Relaxed structures from a DFT study of N on O's site in amorphous In-Zn oxide (In:Zn = 5:1)

They can include metastable forms and reference structures, such as a clean host or a free molecule. Learned potentials proposed many of the starting structures, and made any amorphous part.

A periodic cell (In60NO101Zn12, charge -1), relaxed in HSE06:
174
Lattice="13.2524 0 0 0 13.2524 0 0 0 13.2524" pbc="T T T"
In 6.848 9.666 0.006
O 4.369 2.338 0.211
O 4.753 9.888 0.231
Zn 4.285 11.736 0.343
In 7.521 6.445 0.37
O 6.404 4.672 0.478
In 10.081 11.491 0.595
O 8.891 0.04 0.689
O 11.375 2.849 0.656
O 6.061 12.722 0.806
O 1.757 4.084 0.984
Zn 9.723 4.33 1.099
O 1.525 9.262 1.287
O 6.885 8.115 1.357
O 8.367 10.557 1.367
O 3.145 12.923 1.42
O 11.679 10.208 1.483
In 10.163 1.392 1.647
In 12.961 11.979 1.737
In 4.809 1.009 1.808
In 12.662 4.582 1.835
In 12.954 8.282 1.844
In 1.586 2.189 1.885
In 2.336 5.918 1.871
O 10.965 7.587 1.963
O 11.048 12.752 2.073
O 8.811 2.949 2.188
O 8.304 5.716 2.238
In 6.97 4.082 2.413
O 3.492 7.633 2.433
In 7.202 11.957 2.502
O 0.558 0.531 2.594
O 0.396 6.337 2.588
Zn 10.275 9.465 2.678
O 10.84 4.732 2.831
O 5.99 2.335 3.009
O 3.231 1.854 3.108
Zn 7.312 8.592 3.085
O 0.321 3.297 3.191
In 2.267 9.338 3.294
O 0.878 11.274 3.278
In 2.438 12.752 3.378
In 9.892 6.532 3.476
O 5.54 12.954 3.541
O 10.887 1.633 3.712
O 3.011 5.019 3.682
O 8.356 13.185 3.667
O 3.464 10.932 3.813
O 0.124 8.879 3.911
O 6.785 10.367 3.934
O 5.772 4.835 3.997
O 9.14 8.451 3.954
In 4.335 3.281 4.209
In 9.787 3.396 4.167
In 4.348 6.852 4.18
In 12.93 1.438 4.276
O 10.774 10.625 4.255
In 10.28 12.782 4.271
O 6.353 7.505 4.414
Zn 1.246 4.43 4.513
In 6.808 1.083 4.678
In 12.824 10.826 4.852
In 5.176 11.289 4.925
O 8.935 5.39 5.031
O 1.771 0.523 5.143
O 11.364 7.088 5.137
O 2.631 8.139 5.102
O 12.239 12.918 5.229
O 8.296 2.436 5.336
In 0.237 7.436 5.355
In 6.912 5.713 5.566
Zn 7.023 8.962 5.583
O 0.298 2.848 5.709
O 5.129 1.87 5.848
In 10.379 9.065 5.772
O 10.795 3.771 6.026
O 1.051 5.666 6.011
O 3.271 3.747 6.1
O 4.745 6.262 6.19
O 1.222 10.544 6.186
O 6.443 12.662 6.206
O 9.684 12.923 6.315
O 5.208 9.446 6.382
In 2.045 2.166 6.536
O 3.823 11.745 6.542
In 10.32 5.796 6.648
O 8.52 9.792 6.598
In 3.075 9.524 6.716
In 1.87 12.431 6.717
O 11.732 10.542 6.782
In 2.867 5.913 6.951
O 7.427 7.188 7.03
In 8.15 11.808 6.954
In 9.221 2.68 7.164
O 6.689 4.356 7.224
In 11.496 12.83 7.331
In 4.947 3.375 7.43
In 12.374 3.355 7.369
O 0.21 8.17 7.371
In 4.868 0.153 7.462
O 10.395 7.731 7.502
In 5.48 7.752 7.693
O 2.77 0.756 7.845
O 11.196 1.714 7.892
O 3.327 7.751 7.99
O 0.24 12.673 8.031
In 0.09 10.193 8.098
O 9.27 4.588 8.198
O 11.896 5.218 8.218
O 0.884 2.786 8.366
In 8.633 8.397 8.36
O 3.473 4.735 8.608
O 2.156 10.132 8.703
O 8.61 1.693 8.806
O 5.336 1.811 8.755
In 12.723 6.999 8.827
O 7.748 11.827 8.926
In 7.375 5.252 9.011
O 6.735 8.977 9.072
O 5.718 6.465 9.352
O 4.697 12.417 9.389
O 10.924 12.483 9.359
In 1.044 0.896 9.483
Zn 7.082 2.089 9.789
In 2.124 3.761 9.789
O 8.796 6.599 9.835
In 6.149 10.892 9.797
In 10.386 1.37 9.935
In 2.63 8.351 9.925
In 10.396 5.172 9.972
O 1.184 6.81 10.028
O 9.517 9.482 9.974
O 12.69 10.084 10.085
O 4.493 9.762 10.226
Zn 4.294 5.697 10.35
In 2.983 11.217 10.429
In 9.259 11.572 10.358
O 6.879 3.899 10.518
In 4.343 0.875 10.612
O 11.604 6.865 10.593
Zn 5.643 8.09 10.634
O 1.256 12.413 10.616
N 2.54 1.895 10.665
O 10.906 3.339 10.738
O 12.439 1.055 10.813
In 12.45 12.105 10.938
Zn 8.632 8.002 11.137
O 9.044 0.251 11.166
In 11.289 9.087 11.197
O 3.921 7.373 11.293
O 0.796 4.177 11.375
O 6.215 1.376 11.479
O 3.93 4.247 11.457
O 2.168 9.576 11.664
O 7.254 11.151 11.698
O 10.785 11.195 11.922
In 0.544 6.303 11.977
O 6.956 7.901 12.029
O 3.585 12.569 11.958
In 12.494 2.811 12.093
In 5.728 3.445 12.224
In 2.563 3.074 12.543
Zn 1.754 13.183 12.547
In 7.43 13.214 12.468
O 9.822 8.499 12.554
O 12.743 8.226 12.751
Zn 0.66 9.906 12.805
O 9.321 5.552 12.899
O 0.259 11.831 13.002
O 1.007 1.674 13.154
O 12.331 5.404 13.203
O 2.13 6.735 13.24
In 10.877 6.895 13.223
In 3.281 8.454 13.166
